Relaxed structures from a DFT study of Li-Al divacancy in LiAl (Fd-3m)

They can include metastable forms and reference structures, such as a clean host or a free molecule. Learned potentials proposed many of the starting structures, and made any amorphous part.

A periodic cell (53 Al and 53 Li atoms), relaxed in r2SCAN:
106
Lattice="0 9.5155 9.5155 9.5155 0 9.5155 9.5155 9.5155 0" pbc="T T T"
Al 4.755 4.749 1.543
Li 1.61 1.606 1.604
Al 7.92 7.921 1.595
Li 9.573 9.577 3.109
Li 3.211 3.248 3.227
Al 6.298 3.216 3.211
Al 3.246 6.294 3.213
Al 9.5 12.651 3.179
Li 6.223 6.223 3.281
Al 4.748 1.544 4.743
Al 1.503 4.787 4.706
Li 7.922 7.922 4.74
Al 11.108 7.941 4.745
Al 7.94 11.094 4.745
Al 7.966 4.76 4.758
Al 4.764 7.963 4.755
Li 11.128 11.119 4.763
Li 6.212 3.288 6.217
Li 3.259 6.228 6.206
Al 3.201 3.229 6.282
Al 6.308 6.312 6.306
Al 12.677 6.343 6.343
Li 6.351 9.528 6.35
Al 9.515 9.513 6.341
Li 12.693 9.509 6.345
Li 9.496 12.715 6.31
Li 9.535 6.35 6.355
Al 9.515 15.856 6.38
Al 7.917 1.6 7.916
Li 7.913 4.736 7.913
Al 11.109 4.744 7.929
Al 1.596 7.921 7.927
Li 4.744 7.923 7.924
Al 7.92 7.914 7.91
Li 11.103 7.943 7.933
Al 14.276 7.925 7.925
Al 4.749 11.104 7.938
Li 7.936 11.096 7.935
Al 11.112 11.117 7.911
Li 14.281 11.129 7.901
Al 7.927 14.274 7.935
Li 11.132 14.265 7.908
Al 4.759 4.763 7.965
Al 9.51 0 9.51
Al 6.358 3.188 9.538
Al 12.681 3.192 9.512
Al 9.519 6.337 9.478
Li 12.667 6.335 9.523
Al 6.367 9.494 9.537
Li 9.51 9.493 9.544
Al 12.677 9.506 9.528
Li 15.861 9.513 9.503
Li 6.339 12.687 9.501
Al 9.516 12.687 9.518
Li 12.687 12.672 9.514
Al 6.344 15.858 9.515
Li 9.508 15.867 9.5
Al 12.686 15.86 9.522
Li 9.568 3.135 9.585
Li 6.377 6.353 9.558
Li 3.114 9.571 9.567
Al 4.737 7.939 11.106
Li 14.276 7.907 11.121
Li 4.76 11.12 11.121
Al 7.913 11.126 11.117
Li 11.103 11.1 11.088
Al 14.277 11.103 11.105
Li 17.435 11.096 11.096
Li 7.904 14.273 11.123
Al 11.103 14.275 11.1
Li 14.266 14.265 11.09
Li 11.101 17.443 11.095
Al 7.981 4.784 11.152
Li 11.007 4.859 11.232
Li 8.07 7.798 11.229
Al 11.081 7.874 11.15
Li 6.365 9.476 12.682
Li 12.656 9.497 12.682
Al 15.859 9.521 12.687
Al 9.519 9.555 12.686
Li 9.523 12.675 12.679
Al 12.684 12.684 12.685
Li 15.896 12.718 12.701
Al 9.525 15.859 12.685
Li 12.698 15.869 12.693
Al 15.82 15.859 12.679
Al 12.689 19.018 12.689
Li 10.999 7.784 14.148
Li 17.57 14.402 14.146
Al 7.969 7.888 14.235
Li 7.897 11.132 14.279
Al 11.103 11.11 14.276
Li 14.273 11.094 14.272
Li 11.099 14.27 14.273
Al 14.265 14.274 14.273
Li 14.265 17.457 14.278
Al 6.357 9.5 15.841
Li 9.51 9.488 15.844
Al 12.669 9.502 15.839
Al 15.879 12.695 15.839
Li 15.884 15.857 15.835
Al 9.524 12.688 15.856
Li 12.698 12.691 15.87
Li 11.102 11.1 17.439
Li 14.275 14.273 17.447
Li 17.439 17.453 17.449

A periodic cell (53 Al and 53 Li atoms), relaxed in r2SCAN:
106
Lattice="0 9.5155 9.5155 9.5155 0 9.5155 9.5155 9.5155 0" pbc="T T T"
Al 4.707 4.786 1.532
Li 1.587 1.577 1.585
Al 7.949 7.939 1.578
Li 3.103 3.146 3.102
Li 6.311 6.346 3.128
Li 9.576 9.578 3.112
Al 3.173 0.001 3.172
Al 6.327 3.19 3.154
Al 3.2 6.337 3.199
Al 9.52 12.662 3.167
Al 4.749 1.58 4.748
Al 1.534 4.786 4.706
Li 7.944 7.942 4.742
Al 11.109 7.939 4.739
Al 7.939 11.086 4.747
Li 4.753 4.739 4.753
Al 7.929 4.762 4.758
Al 4.762 7.918 4.761
Li 11.102 11.092 4.771
Al 3.155 3.189 6.327
Li 6.344 3.157 6.343
Li 3.129 6.346 6.31
Al 6.344 6.346 6.343
Li 6.344 9.515 6.343
Li 9.498 12.719 6.301
Al 9.534 3.189 6.36
Li 9.559 6.346 6.376
Al 9.537 9.486 6.367
Li 12.691 9.49 6.364
Al 9.522 15.858 6.38
Al 7.939 1.58 7.938
Li 7.935 4.739 7.934
Al 4.759 4.762 7.928
Al 1.579 7.939 7.947
Li 4.744 7.942 7.943
Al 7.926 7.918 7.925
Al 4.749 11.085 7.938
Li 7.93 11.097 7.928
Al 11.098 11.113 7.925
Li 14.282 11.111 7.921
Al 7.935 14.273 7.934
Li 11.104 14.263 7.932
Al 11.155 4.786 7.98
Al 14.243 7.896 7.96
Li 11.244 7.798 8.073
Al 9.515 0.001 9.514
Al 6.361 3.189 9.532
Al 9.489 6.337 9.488
Al 6.369 9.486 9.536
Li 9.534 9.471 9.533
Li 15.838 9.49 9.512
Al 12.675 9.551 9.528
Al 3.169 12.661 9.518
Li 6.303 12.72 9.496
Al 9.516 12.686 9.515
Li 12.693 12.675 9.51
Al 6.382 15.858 9.521
Li 9.501 15.867 9.5
Al 12.686 15.859 9.516
Li 9.585 3.146 9.584
Li 6.378 6.346 9.558
Li 3.113 9.578 9.574
Li 14.129 7.797 10.958
Li 11.102 4.897 11.1
Al 4.739 7.939 11.108
Al 11.102 7.865 11.101
Li 4.772 11.092 11.101
Al 7.926 11.113 11.097
Li 11.102 11.113 11.101
Al 14.278 11.113 11.105
Li 17.432 11.092 11.1
Li 7.933 14.263 11.103
Al 11.102 14.273 11.101
Li 14.271 14.264 11.098
Li 11.102 17.44 11.101
Al 7.981 4.786 11.153
Li 8.074 7.798 11.244
Li 6.365 9.49 12.69
Li 12.669 9.471 12.668
Al 15.835 9.486 12.666
Al 9.53 9.552 12.673
Li 9.512 12.675 12.691
Al 12.688 12.686 12.687
Li 15.901 12.72 12.705
Al 9.518 15.859 12.685
Li 12.703 15.867 12.701
Al 15.822 15.858 12.68
Li 10.959 7.798 14.128
Al 7.961 7.897 14.242
Li 17.564 14.397 14.154
Li 7.922 11.111 14.28
Al 11.106 11.113 14.277
Li 14.274 11.097 14.273
Li 11.1 14.263 14.27
Al 14.268 14.273 14.267
Li 14.275 17.464 14.274
Li 9.513 9.49 15.837
Al 12.667 9.486 15.834
Al 12.682 15.859 15.822
Li 12.706 12.72 15.9
Al 15.86 12.706 15.858
Li 15.86 15.854 15.859
Al 15.859 19.018 15.858
Li 11.102 11.091 17.43
Li 17.444 17.464 17.443
Li 14.155 14.397 17.563

A periodic cell (53 Al and 53 Li atoms), relaxed in r2SCAN:
106
Lattice="0 9.5155 9.5155 9.5155 0 9.5155 9.5155 9.5155 0" pbc="T T T"
Li 1.587 1.583 1.581
Al 4.762 4.746 1.577
Al 7.943 7.941 1.579
Li 3.077 3.136 3.133
Li 9.576 9.605 3.138
Al 3.203 6.328 3.18
Li 6.335 6.349 3.153
Al 6.36 9.531 3.187
Al 12.67 9.533 3.193
Al 4.762 1.579 4.744
Al 1.505 4.748 4.746
Li 4.756 4.746 4.744
Li 7.937 7.941 4.738
Al 11.106 7.933 4.746
Al 7.929 4.759 4.757
Al 4.768 7.929 4.758
Al 7.978 11.151 4.786
Li 10.979 11.233 4.879
Al 3.203 3.182 6.326
Li 6.335 3.155 6.347
Li 3.114 6.327 6.324
Al 6.347 6.346 6.344
Al 12.676 6.343 6.341
Li 9.528 6.351 6.348
Al 9.517 9.481 6.34
Li 12.678 9.537 6.327
Li 6.367 9.553 6.346
Al 0.002 6.376 6.374
Li 8.051 11.218 7.808
Li 10.971 14.128 7.784
Al 7.943 1.581 7.939
Li 7.937 4.74 7.939
Al 11.106 4.748 7.931
Al 4.768 4.76 7.926
Al 1.575 7.949 7.947
Li 4.74 7.945 7.943
Al 7.931 7.923 7.921
Li 11.116 7.935 7.933
Al 14.274 7.928 7.925
Al 4.733 11.105 7.938
Al 11.072 11.131 7.893
Li 14.281 11.095 7.934
Al 7.967 14.234 7.887
Al 9.513 0.004 9.517
Al 6.359 3.19 9.529
Al 12.67 3.195 9.531
Al 9.516 6.343 9.479
Li 12.678 6.33 9.535
Al 6.376 9.515 9.513
Li 9.509 9.518 9.515
Al 12.666 9.518 9.516
Li 15.862 9.509 9.507
Li 6.357 12.689 9.477
Li 12.668 12.69 9.483
Al 6.362 15.843 9.506
Li 9.512 15.84 9.473
Al 12.661 15.838 9.489
Li 9.576 3.141 9.603
Li 6.368 6.348 9.551
Li 3.111 9.576 9.573
Al 9.518 12.683 9.55
Al 7.978 4.789 11.149
Al 4.733 7.94 11.103
Al 11.072 7.895 11.129
Li 14.282 7.936 11.093
Li 4.762 11.101 11.099
Al 7.927 11.108 11.106
Li 11.119 11.098 11.096
Al 14.274 11.104 11.102
Li 17.43 11.095 11.092
Li 7.924 14.276 11.101
Al 11.101 14.274 11.106
Li 14.264 14.27 11.091
Li 11.102 17.441 11.098
Li 10.979 4.881 11.231
Li 8.051 7.812 11.216
Li 6.356 9.479 12.687
Li 12.668 9.485 12.688
Al 9.518 9.553 12.681
Al 6.348 12.687 12.684
Li 9.516 12.679 12.677
Al 12.683 12.687 12.685
Li 15.904 12.716 12.714
Al 19.02 12.658 12.655
Al 15.835 15.846 12.692
Al 9.517 15.858 12.686
Li 12.699 15.87 12.693
Li 10.971 7.786 14.126
Al 7.966 7.889 14.232
Li 7.923 11.103 14.274
Al 11.101 11.109 14.271
Li 14.264 11.093 14.268
Li 11.103 14.273 14.271
Al 14.256 14.276 14.273
Li 17.608 14.274 14.271
Li 14.264 17.454 14.276
Al 6.362 9.508 15.841
Li 9.512 9.476 15.837
Al 12.661 9.492 15.836
Al 15.835 12.694 15.843
Li 15.894 15.843 15.841
Al 9.517 12.688 15.856
Li 12.699 12.695 15.868
Li 11.102 11.1 17.439
Li 14.264 14.278 17.453
Li 17.439 17.46 17.457

A periodic cell (53 Al and 53 Li atoms), relaxed in r2SCAN:
106
Lattice="0 9.5155 9.5155 9.5155 0 9.5155 9.5155 9.5155 0" pbc="T T T"
Al 6.343 6.344 0.009
Li 1.586 1.586 1.534
Al 4.734 4.728 1.6
Al 7.959 7.962 1.601
Li 6.336 6.343 3.156
Al 3.206 6.352 3.172
Al 12.666 9.541 3.202
Al 9.533 12.632 3.206
Li 2.953 2.991 3.258
Li 9.723 9.721 3.257
Al 4.791 1.58 4.74
Li 4.722 4.714 4.744
Al 1.53 4.827 4.701
Al 11.111 7.899 4.741
Li 7.967 7.968 4.736
Al 7.899 11.098 4.737
Al 7.93 4.758 4.757
Al 4.763 7.928 4.756
Li 12.567 9.645 6.203
Li 9.622 12.596 6.188
Al 9.516 3.174 6.342
Al 6.345 6.346 6.34
Al 12.677 6.334 6.343
Li 3.138 6.353 6.323
Li 6.338 9.52 6.347
Al 9.554 9.557 6.291
Al 12.629 12.66 6.279
Li 6.346 3.163 6.354
Li 9.524 6.338 6.353
Al 9.525 15.869 6.382
Al 7.944 1.581 7.94
Al 4.742 4.746 7.911
Li 7.934 4.743 7.945
Al 11.108 4.744 7.932
Li 4.746 7.942 7.949
Al 7.949 7.945 7.902
Li 11.11 7.965 7.897
Al 14.254 7.95 7.907
Al 4.748 11.106 7.941
Li 7.953 11.1 7.905
Li 14.247 11.098 7.899
Li 11.105 14.24 7.907
Al 7.947 14.257 7.917
Al 1.581 7.946 7.951
Al 11.096 11.102 7.957
Al 9.513 0.002 9.51
Al 6.356 3.182 9.529
Al 12.677 3.191 9.52
Al 9.522 6.344 9.477
Li 12.676 6.331 9.524
Li 6.37 6.352 9.543
Al 6.368 9.496 9.535
Li 9.506 9.487 9.546
Al 12.67 9.508 9.535
Li 15.863 9.514 9.504
Li 6.334 12.697 9.505
Al 9.516 12.685 9.523
Li 12.698 12.685 9.512
Li 9.507 15.87 9.5
Al 12.683 15.86 9.514
Li 9.566 3.143 9.598
Li 3.121 9.573 9.577
Al 4.73 7.949 11.116
Al 11.07 7.891 11.136
Li 14.272 7.936 11.09
Li 4.744 11.111 11.126
Al 7.929 11.112 11.101
Li 11.108 11.108 11.088
Al 14.273 11.101 11.104
Li 17.459 11.087 11.129
Li 7.929 14.273 11.094
Al 11.101 14.273 11.099
Li 14.274 14.273 11.085
Li 11.094 17.465 11.126
Al 7.989 4.782 11.162
Li 10.996 4.844 11.234
Li 8.061 7.792 11.228
Li 6.364 9.473 12.681
Li 12.665 9.493 12.688
Al 15.844 9.512 12.687
Al 9.519 9.555 12.682
Al 6.357 12.691 12.685
Li 9.516 12.683 12.683
Al 12.686 12.688 12.684
Li 15.89 12.732 12.691
Al 9.516 15.847 12.686
Li 12.711 15.862 12.685
Al 15.819 15.861 12.682
Li 10.975 7.803 14.144
Al 7.968 7.891 14.238
Li 17.579 14.387 14.158
Li 7.919 11.106 14.275
Al 11.102 11.111 14.274
Li 14.279 11.103 14.271
Li 11.105 14.276 14.272
Al 14.265 14.275 14.277
Li 14.247 17.473 14.289
Al 6.368 9.511 15.843
Li 9.51 9.484 15.845
Al 12.669 9.497 15.839
Al 15.872 12.697 15.839
Li 15.881 15.86 15.842
Li 12.7 12.696 15.87
Li 11.102 11.102 17.441
Li 14.275 14.272 17.445
Li 17.44 17.455 17.454

A periodic cell (53 Al and 53 Li atoms), relaxed in r2SCAN:
106
Lattice="0 9.5155 9.5155 9.5155 0 9.5155 9.5155 9.5155 0" pbc="T T T"
Al 4.785 4.742 1.548
Li 1.603 1.552 1.601
Al 7.921 7.917 1.599
Li 3.084 3.292 3.082
Li 9.564 9.57 3.116
Al 6.302 3.214 3.215
Al 3.176 6.267 3.175
Li 6.212 6.22 3.298
Al 4.73 1.563 4.729
Li 7.92 7.927 4.74
Al 11.108 7.939 4.744
Al 4.747 7.959 4.746
Al 7.952 11.118 4.737
Li 11.125 11.136 4.745
Al 1.55 4.741 4.783
Al 7.966 4.759 4.759
Li 6.231 3.276 6.23
Li 3.3 6.22 6.21
Al 3.217 3.214 6.3
Al 6.317 6.316 6.315
Al 12.679 6.342 6.337
Li 9.527 6.356 6.347
Al 9.52 9.513 6.346
Li 12.693 9.498 6.343
Al 6.346 12.681 6.344
Li 9.496 12.685 6.343
Al 9.518 15.854 6.35
Li 6.355 9.526 6.353
Al 7.941 1.612 7.939
Li 7.947 4.735 7.945
Al 11.111 4.739 7.901
Al 1.6 7.917 7.919
Li 4.742 7.927 7.917
Al 7.938 7.905 7.936
Li 7.932 11.093 7.931
Al 11.121 11.12 7.911
Li 14.276 11.124 7.901
Al 7.929 14.277 7.927
Li 11.132 14.273 7.895
Al 4.761 4.759 7.964
Li 11.105 7.909 7.964
Al 14.254 7.903 7.95
Al 4.74 11.118 7.951
Al 12.669 3.202 9.536
Li 6.349 6.356 9.526
Al 6.348 9.513 9.519
Li 9.514 9.528 9.513
Al 12.688 9.527 9.518
Li 15.868 9.505 9.506
Li 6.345 12.686 9.495
Al 9.519 12.688 9.517
Li 12.684 12.679 9.519
Al 15.85 12.686 9.521
Al 6.352 15.854 9.517
Li 9.507 15.864 9.505
Al 12.69 15.857 9.522
Al 9.511 19.015 9.51
Li 12.556 6.203 9.649
Al 9.554 6.299 9.553
Li 3.117 9.57 9.562
Li 9.706 3.251 9.705
Al 7.902 4.74 11.11
Al 4.746 7.939 11.106
Li 7.966 7.909 11.104
Li 14.254 7.882 11.121
Al 11.116 7.954 11.115
Li 4.747 11.135 11.123
Al 7.913 11.12 11.119
Li 11.098 11.093 11.097
Al 14.278 11.103 11.1
Li 17.468 11.129 11.089
Li 7.897 14.273 11.131
Al 11.105 14.275 11.103
Li 14.28 14.27 11.096
Li 11.101 17.439 11.099
Li 9.65 6.203 12.554
Al 9.537 3.201 12.667
Al 6.338 6.342 12.677
Li 6.344 9.499 12.692
Al 9.519 9.527 12.687
Li 12.687 9.527 12.686
Al 15.861 9.525 12.683
Li 9.521 12.679 12.683
Al 12.687 12.683 12.686
Li 15.867 12.685 12.704
Al 9.524 15.857 12.688
Li 12.697 15.868 12.696
Al 12.69 19.009 12.689
Li 17.473 14.281 14.25
Al 7.952 7.904 14.252
Li 11.123 7.883 14.253
Li 7.903 11.123 14.274
Al 11.102 11.103 14.276
Li 14.281 11.088 14.279
Li 11.098 14.27 14.279
Al 14.275 14.275 14.273
Li 14.273 17.449 14.272
Al 9.522 12.686 15.848
Li 9.507 9.505 15.866
Al 12.685 9.526 15.86
Li 12.706 12.684 15.865
Li 15.861 15.863 15.86
Al 15.859 19.026 15.858
Li 17.446 17.442 17.444
Li 11.09 11.129 17.467
Li 14.252 14.282 17.472

A periodic cell (53 Al and 53 Li atoms), relaxed in r2SCAN:
106
Lattice="0 9.5155 9.5155 9.5155 0 9.5155 9.5155 9.5155 0" pbc="T T T"
Al 6.352 6.346 0.015
Li 1.586 1.529 1.584
Al 4.788 4.745 1.578
Al 7.939 7.941 1.581
Li 2.943 3.268 2.941
Li 9.575 9.571 3.111
Al 9.517 6.346 3.17
Li 6.347 6.35 3.163
Al 6.339 9.502 3.166
Al 4.723 1.612 4.726
Li 4.708 4.736 4.71
Al 4.738 7.907 4.737
Al 11.106 7.941 4.748
Li 7.941 7.953 4.744
Al 7.946 11.064 4.74
Al 1.613 4.745 4.782
Al 7.931 4.759 4.755
Li 11.089 11.153 4.75
Li 9.344 12.839 6.185
Al 6.344 0.028 6.343
Li 6.342 3.161 6.344
Al 6.344 6.339 6.342
Al 12.671 6.346 6.335
Li 9.523 6.351 6.339
Li 6.337 9.505 6.349
Al 9.52 9.502 6.348
Li 12.696 9.51 6.336
Al 3.18 3.179 6.355
Li 3.171 6.35 6.354
Al 11.109 4.745 7.898
Al 4.758 4.757 7.928
Al 1.566 7.926 7.924
Li 4.744 7.947 7.942
Al 7.949 7.907 7.948
Al 14.275 7.899 7.926
Al 4.757 11.123 7.929
Li 7.935 11.118 7.898
Al 11.081 11.127 7.906
Li 14.271 11.103 7.931
Li 11.069 14.266 7.896
Al 7.96 1.612 7.964
Li 7.976 4.736 7.978
Li 11.106 7.903 7.96
Al 7.927 14.277 7.968
Al 6.331 3.179 9.507
Al 12.681 3.203 9.521
Al 3.173 6.339 9.513
Li 6.332 6.35 9.515
Al 6.347 9.515 9.516
Li 9.515 9.526 9.508
Al 12.685 9.53 9.517
Li 15.866 9.51 9.506
Li 6.332 12.679 9.501
Al 9.515 12.686 9.525
Li 12.687 12.687 9.515
Li 9.509 15.876 9.51
Li 12.579 6.214 9.622
Al 9.559 6.295 9.559
Li 3.134 9.563 9.553
Li 9.745 3.269 9.744
Al 7.903 4.745 11.073
Al 4.762 7.926 11.12
Li 7.95 7.896 11.115
Al 11.086 7.945 11.115
Li 14.242 7.903 11.096
Li 4.733 11.125 11.111
Al 7.929 11.103 11.102
Li 11.103 11.098 11.099
Al 14.296 11.127 11.121
Li 17.451 11.153 11.113
Li 7.924 14.274 11.094
Al 11.1 14.275 11.102
Li 14.305 14.267 11.133
Li 11.109 17.445 11.092
Al 12.643 6.295 12.643
Al 9.484 3.238 12.717
Li 9.493 6.168 12.708
Li 6.325 9.519 12.693
Al 9.519 9.533 12.683
Li 12.694 9.525 12.686
Al 6.355 12.689 12.685
Li 9.518 12.684 12.684
Al 12.677 12.686 12.686
Al 15.902 15.82 12.723
Li 12.691 15.876 12.693
Al 12.693 19.018 12.697
Li 16.017 12.839 12.857
Li 11.086 7.896 14.252
Al 7.942 7.958 14.26
Li 7.932 11.096 14.27
Al 11.099 11.103 14.272
Li 14.304 11.118 14.266
Li 11.108 14.273 14.278
Al 14.234 14.277 14.274
Li 14.298 17.426 14.281
Li 15.983 15.737 15.734
Al 9.517 12.689 15.846
Al 15.894 12.715 15.823
Al 18.994 15.82 15.815
Li 9.508 9.52 15.877
Al 12.686 9.515 15.854
Li 12.701 12.679 15.87
Li 14.279 14.291 17.438
Li 17.436 17.426 17.419
Li 11.091 11.125 17.469
Al 19.019 19.018 19.024

A periodic cell (53 Al and 53 Li atoms), relaxed in r2SCAN:
106
Lattice="0 9.5155 9.5155 9.5155 0 9.5155 9.5155 9.5155 0" pbc="T T T"
Al 3.192 3.192 0.014
Al 6.344 6.344 0.003
Al 9.495 9.496 0.014
Al 4.725 4.725 1.619
Al 7.963 7.963 1.619
Li 2.702 2.702 3.018
Li 9.986 9.986 3.018
Li 6.344 6.344 3.173
Al 4.78 1.597 4.712
Li 4.679 4.679 4.699
Al 1.597 4.78 4.712
Al 11.091 7.908 4.712
Li 8.008 8.009 4.699
Al 7.908 11.091 4.712
Al 7.933 4.755 4.766
Al 4.755 7.933 4.766
Li 12.573 9.63 6.173
Li 9.63 12.573 6.173
Al 9.57 9.571 6.27
Al 12.633 12.633 6.269
Al 6.362 0.028 6.355
Li 6.362 3.158 6.358
Al 6.344 6.344 6.358
Li 9.53 6.326 6.357
Al 12.659 6.326 6.355
Al 0.028 6.362 6.355
Li 3.158 6.362 6.357
Li 6.325 9.53 6.357
Al 6.326 12.66 6.355
Al 4.723 4.724 7.895
Al 7.964 7.964 7.895
Li 11.104 7.978 7.888
Al 14.249 7.954 7.903
Li 7.978 11.104 7.888
Al 11.102 11.102 7.946
Li 14.225 11.1 7.888
Al 7.954 14.249 7.903
Li 11.1 14.225 7.888
Al 7.986 1.611 7.986
Li 8.019 4.669 8.015
Al 11.076 4.702 7.986
Al 1.611 7.986 7.986
Li 4.669 8.019 8.015
Al 4.702 11.077 7.986
Li 6.344 6.344 9.469
Li 12.7 6.332 9.487
Al 9.522 6.375 9.499
Al 6.374 9.523 9.499
Li 9.515 9.515 9.522
Al 12.68 9.523 9.522
Li 15.871 9.503 9.487
Li 6.332 12.7 9.487
Al 9.523 12.68 9.522
Li 12.688 12.689 9.522
Al 15.829 12.681 9.499
Al 12.681 15.829 9.499
Li 9.503 15.871 9.487
Li 9.94 2.748 9.984
Li 2.749 9.939 9.983
Al 7.954 4.734 11.057
Li 11.113 4.83 11.141
Li 7.92 7.921 11.082
Al 11.102 7.931 11.103
Li 14.274 7.929 11.082
Al 4.734 7.954 11.058
Li 4.829 11.114 11.141
Al 7.93 11.102 11.103
Li 11.102 11.102 11.104
Al 14.273 11.101 11.103
Li 17.374 11.09 11.141
Li 7.929 14.274 11.082
Al 11.101 14.273 11.103
Li 14.283 14.283 11.082
Li 11.09 17.374 11.141
Al 6.344 6.344 12.667
Li 9.461 6.331 12.697
Al 12.7 6.379 12.691
Li 6.331 9.461 12.697
Al 9.512 9.512 12.682
Li 12.694 9.51 12.685
Al 15.824 9.504 12.691
Al 6.379 12.7 12.691
Li 9.509 12.694 12.685
Al 12.691 12.692 12.682
Li 15.872 12.742 12.697
Al 18.959 12.76 12.736
Al 9.503 15.824 12.691
Li 12.742 15.872 12.697
Al 12.76 18.959 12.736
Al 7.924 7.925 14.291
Li 11.094 7.928 14.263
Li 7.928 11.094 14.263
Al 11.102 11.102 14.265
Li 14.275 11.109 14.263
Li 11.109 14.276 14.263
Al 14.279 14.279 14.291
Li 17.42 14.299 14.34
Li 14.299 17.42 14.341
Al 12.683 9.52 15.841
Al 9.52 12.683 15.841
Li 9.499 9.499 15.879
Li 12.704 12.705 15.879
Li 15.859 15.86 15.899
Li 11.102 11.102 17.384
Li 14.276 14.277 17.443
Li 17.442 17.442 17.442

A periodic cell (53 Al and 53 Li atoms), relaxed in r2SCAN:
106
Lattice="0 9.5155 9.5155 9.5155 0 9.5155 9.5155 9.5155 0" pbc="T T T"
Al 6.318 6.331 0.035
Al 4.706 4.701 1.61
Al 7.938 7.942 1.579
Li 1.673 1.705 1.69
Li 9.588 9.583 3.108
Li 6.329 6.325 3.156
Al 6.333 9.491 3.175
Li 4.56 4.675 4.558
Al 4.702 1.625 4.706
Al 1.645 4.704 4.715
Al 7.935 4.758 4.749
Li 7.934 7.947 4.749
Al 11.106 7.932 4.741
Li 11.176 11.238 4.67
Al 4.764 7.928 4.765
Al 7.926 11.038 4.757
Li 9.383 12.826 6.184
Al 6.335 0.028 6.327
Li 6.311 3.185 6.31
Li 3.167 6.329 6.336
Al 6.331 6.326 6.33
Li 9.53 6.343 6.327
Al 12.66 6.347 6.335
Al 3.179 9.504 6.331
Al 9.532 9.505 6.342
Li 12.685 9.511 6.323
Li 6.354 9.47 6.363
Al 12.693 12.701 6.37
Al 7.945 1.608 7.947
Al 11.114 4.743 7.892
Al 4.754 4.758 7.933
Al 1.567 7.932 7.927
Li 4.746 7.949 7.936
Al 14.285 7.901 7.909
Al 4.776 11.092 7.904
Li 7.929 11.113 7.902
Al 11.089 11.126 7.906
Li 14.265 11.087 7.928
Li 11.062 14.27 7.918
Li 7.982 4.761 7.986
Al 7.961 7.888 7.961
Li 11.066 7.898 7.976
Al 7.93 14.279 7.972
Al 9.521 0.025 9.527
Al 6.326 3.178 9.503
Al 3.171 6.343 9.515
Li 6.318 6.349 9.524
Al 6.34 9.518 9.532
Li 9.523 9.535 9.518
Al 12.672 9.511 9.524
Li 15.857 9.498 9.505
Li 6.296 12.682 9.526
Al 9.513 12.678 9.519
Li 12.693 12.683 9.504
Li 9.516 15.886 9.515
Al 9.635 6.224 9.63
Li 12.647 6.282 9.553
Li 3.127 9.593 9.576
Li 9.686 3.196 9.678
Al 7.896 4.745 11.077
Al 4.753 7.919 11.122
Li 7.972 7.888 11.081
Al 11.088 7.938 11.112
Li 14.225 7.898 11.131
Al 7.929 11.107 11.107
Li 11.099 11.113 11.091
Al 14.292 11.117 11.116
Li 17.419 11.137 11.123
Li 7.946 14.272 11.082
Al 11.104 14.271 11.102
Li 14.287 14.273 11.128
Li 11.113 17.45 11.097
Li 4.649 11.22 11.209
Al 11.414 4.551 11.448
Li 12.69 6.406 12.685
Li 6.311 9.523 12.678
Al 9.532 9.521 12.665
Li 12.684 9.519 12.68
Al 6.371 12.698 12.681
Li 9.51 12.681 12.689
Al 12.686 12.68 12.693
Al 15.898 15.824 12.709
Al 9.518 15.862 12.683
Li 12.692 15.884 12.694
Al 12.705 18.974 12.71
Li 9.444 6.205 12.758
Li 15.98 12.817 12.829
Al 18.91 12.779 12.76
Li 11.116 7.885 14.23
Al 7.936 7.967 14.257
Li 7.934 11.083 14.259
Al 11.097 11.097 14.271
Li 14.313 11.093 14.281
Li 11.11 14.274 14.264
Al 14.234 14.286 14.272
Li 14.307 17.405 14.29
Li 16.007 15.734 15.721
Al 9.496 6.293 15.789
Al 9.513 12.691 15.84
Al 15.901 12.72 15.816
Li 9.508 9.506 15.867
Li 12.701 12.677 15.862
Li 11.1 11.105 17.429
Li 14.299 14.297 17.415
Li 17.438 17.425 17.424
Al 12.704 12.717 18.958
